Orthorhombic Be2Ag4SiGeTe8 from first principles

Be2Ag4SiGeTe8 was built from BeCu2SiTe4 (I-42m; itself a constructed crystal) by replacing Cu by Ag, then replacing 50% of the Si by Ge in an ordered pattern.

Method
PBEsol: plane-wave DFT (VASP), gave the structure
PET-OMat-S: machine-learned potential, relaxed for itself
r2SCAN: meta-GGA DFT (GPAW), at the PBEsol geometry

Computing times, on virtual CPUs of a shared AMD EPYC server
Method | k-points | One run
PBEsol (VASP) | 5×5×4 | not given
r2SCAN (GPAW) | 5×5×4 | 19 min on 8 CPUs
PET-OMat-S | n/a | under 1 s on 1 CPU
One run is the wall time to compute the 16-atom cell from scratch, at fixed geometry with those k-points, plus any analysis of its bands, orbitals and charges, which differs between methods.

The density of states is a broadened average over interpolated bands, and can be 20% or more from the value at the Fermi level itself.

Structure
The crystal is orthorhombic (Amm2). Its primitive cell in POSCAR format:
Be2Ag4SiGeTe8
1.0
-2.9429 2.9429 -6.4046
2.9429 -2.9429 -6.4046
-5.8832 -5.8832 0
Be Ge Si Ag Te
2 1 1 4 8
Direct
0.9981 0.9981 0
0.5016 0.5016 0.5
0.5 0.5 0
0.0003 0.0003 0.5
0.4989 0.001 0.7474
0.001 0.4989 0.2526
0.001 0.4989 0.7474
0.4989 0.001 0.2526
0.6467 0.1189 0
0.1451 0.6319 0.5
0.6161 0.6161 0.735
0.1126 0.1126 0.2438
0.1189 0.6467 0
0.6319 0.1451 0.5
0.1126 0.1126 0.7562
0.6161 0.6161 0.265

Properties
Property | Method and value
Formation energy (eV/atom) | PBEsol gives −0.056, PET-OMat-S gives −0.118
Volume per atom (Å³) | PBEsol gives 27.72, PET-OMat-S gives 29.21
Bulk modulus (GPa) | PET-OMat-S gives 44
Density of states within 0.4 eV of E_F (states/eV per atom) | PBEsol gives 0.25, r2SCAN gives 0.19

It has no band gap in PBEsol, and the states at the Fermi level are mainly Te p.

Stability
At 0 K, PET-OMat-S finds no imaginary vibration at the zone centre.